Relaxed surfaces of Ba8ZrTi7O24 (I4mm)

Miller indices refer to the conventional cell with roughly a = 8.1 Å, c = 16.9 Å. A slab's termination, or an adsorbate's site, needn't be the most stable one. Unless it was free, the lattice is the bulk crystal's, which may come from another functional.

A (100) slab (40 Ba, 120 O, 35 Ti and 5 Zr atoms), relaxed in r2SCAN with the first 80 atoms held:
200
Lattice="8.0097 0 0 0 16.4382 0 0 0 33.8959" pbc="T T F"
O 4.005 1.95 13.833
O 0 1.987 13.897
Ba 1.987 4.135 13.892
Ba 6.023 4.135 13.892
O 0 6.081 13.899
O 4.005 6.092 13.898
Ba 2.038 8.198 13.943
Ba 5.972 8.198 13.943
O 4.005 10.207 13.917
Ba 2.018 12.354 13.923
Ba 5.992 12.354 13.923
O 0 14.311 13.917
O 4.005 14.3 13.916
Ba 1.967 16.418 13.872
Ba 6.043 16.418 13.872
O 0 10.169 13.981
O 1.928 1.95 15.91
O 6.081 1.95 15.91
Zr 4.005 2.06 15.91
Ti 0 2.151 15.91
O 0 3.976 15.91
O 4.005 4.094 15.91
O 1.993 6.092 15.91
O 6.017 6.092 15.91
Ti 0 6.242 15.91
Ti 4.005 6.182 15.91
O 0 8.052 15.91
O 4.005 8.058 15.91
O 2.013 10.207 15.91
O 5.997 10.207 15.91
Ti 0 10.37 15.91
Ti 4.005 10.355 15.91
O 0 12.195 15.91
O 4.005 12.198 15.91
O 2.011 14.3 15.91
O 5.999 14.3 15.91
Ti 4.005 14.437 15.91
Ti 0 14.461 15.91
O 0 16.271 15.91
O 4.005 16.282 15.91
O 0 10.169 17.838
O 0 1.987 17.922
Ba 1.987 4.135 17.927
Ba 6.023 4.135 17.927
O 0 6.081 17.921
O 4.005 6.092 17.922
Ba 2.038 8.198 17.876
Ba 5.972 8.198 17.876
O 4.005 10.207 17.902
Ba 2.018 12.354 17.897
Ba 5.992 12.354 17.897
O 0 14.311 17.903
O 4.005 14.3 17.904
Ba 1.967 16.418 17.948
Ba 6.043 16.418 17.948
O 4.005 1.95 17.986
O 1.992 1.987 19.915
O 6.017 1.987 19.915
Ti 0 2.136 19.915
Ti 4.005 2.151 19.915
O 0 3.979 19.915
O 4.005 3.976 19.915
O 1.994 6.081 19.915
O 6.016 6.081 19.915
Ti 0 6.218 19.915
Ti 4.005 6.242 19.915
O 0 8.063 19.915
O 4.005 8.052 19.915
O 2.076 10.169 19.915
O 5.933 10.169 19.915
Zr 0 10.279 19.915
Ti 4.005 10.37 19.915
O 4.005 12.195 19.915
O 0 12.313 19.915
O 2.012 14.311 19.915
O 5.998 14.311 19.915
Ti 0 14.401 19.915
Ti 4.005 14.461 19.915
O 0 16.277 19.915
O 4.005 16.271 19.915
O 1.907 1.919 7.827
O 6.103 1.919 7.827
Zr 4.005 2.076 7.881
O 4.005 4.046 7.887
O 0 8.001 7.936
O 4.005 7.959 7.924
O 2.011 10.159 7.876
O 5.999 10.159 7.876
O 0 12.118 7.888
O 4.005 12.139 7.934
O 2.023 14.243 7.941
O 5.986 14.243 7.941
O 0 16.167 7.945
O 4.005 16.221 7.908
Ti 0 2.183 8.05
O 0 3.953 7.985
O 1.978 6.042 7.975
O 6.032 6.042 7.975
Ti 0 10.351 7.968
Ti 4.005 10.363 8.028
Ti 0 14.425 8.049
Ti 0 6.229 8.073
Ti 4.005 6.171 8.059
Ti 4.005 14.425 8.061
Ba 2.006 4.116 9.845
Ba 6.004 4.116 9.845
Ba 2.031 8.198 9.755
Ba 5.978 8.198 9.755
O 0 10.197 9.817
Ba 2.008 12.324 9.803
Ba 6.002 12.324 9.803
Ba 1.974 16.416 9.832
Ba 6.036 16.416 9.832
O 0 1.973 9.911
O 4.005 1.96 9.889
O 4.005 6.072 9.935
O 4.005 10.202 9.879
O 0 14.277 9.908
O 4.005 14.298 9.914
O 0 6.092 9.952
O 1.996 1.962 11.897
O 6.014 1.962 11.897
Ti 0 2.135 11.936
Ti 4.005 2.137 11.9
O 4.005 3.942 11.907
O 0 3.953 11.915
O 1.996 6.071 11.927
O 6.014 6.071 11.927
Ti 0 6.236 11.932
Ti 4.005 6.258 11.934
O 0 8.066 11.922
O 4.005 8.05 11.917
O 2.08 10.157 11.907
O 5.93 10.157 11.907
Zr 0 10.283 11.913
Ti 4.005 10.373 11.945
O 4.005 12.182 11.916
O 0 12.302 11.926
O 2.016 14.303 11.92
O 5.994 14.303 11.92
Ti 0 14.405 11.937
Ti 4.005 14.469 11.937
O 0 16.26 11.908
O 4.005 16.271 11.904
O 0 1.985 21.891
O 4.005 1.96 21.853
Ba 1.988 4.137 21.877
Ba 6.022 4.137 21.877
O 0 6.086 21.895
O 4.005 6.094 21.888
Ba 2.038 8.191 21.919
Ba 5.972 8.191 21.919
O 4.005 10.207 21.914
Ba 2.018 12.354 21.902
Ba 5.992 12.354 21.902
O 0 14.309 21.915
O 4.005 14.299 21.904
Ba 1.969 16.419 21.857
Ba 6.041 16.419 21.857
O 0 10.176 21.999
O 1.934 1.95 23.948
O 6.076 1.95 23.948
O 1.997 6.109 23.941
O 6.013 6.109 23.941
O 4.005 8.112 23.938
O 4.005 12.216 23.941
O 2.006 14.295 23.938
O 6.003 14.295 23.938
Zr 4.005 2.05 23.971
Ti 0 2.134 23.976
O 0 3.998 23.953
O 4.005 4.111 23.976
Ti 0 6.237 23.971
Ti 4.005 6.196 23.986
O 0 8.091 23.96
O 2.006 10.21 23.952
O 6.004 10.21 23.952
Ti 0 10.344 23.975
Ti 4.005 10.326 23.951
O 0 12.208 23.96
Ti 0 14.438 23.957
Ti 4.005 14.402 23.967
O 0 16.29 23.954
O 4.005 16.293 23.967
Ba 1.986 4.156 25.83
Ba 6.023 4.156 25.83
Ba 2.013 8.252 25.794
Ba 5.997 8.252 25.794
O 4.005 10.198 25.846
Ba 2.003 12.326 25.797
Ba 6.007 12.326 25.797
O 4.005 14.276 25.847
Ba 1.971 16.415 25.836
Ba 6.039 16.415 25.836
O 0 1.973 25.865
O 0 6.065 25.855
O 4.005 6.125 25.867
O 0 10.178 25.87
O 0 14.295 25.856
O 4.005 1.953 26.014
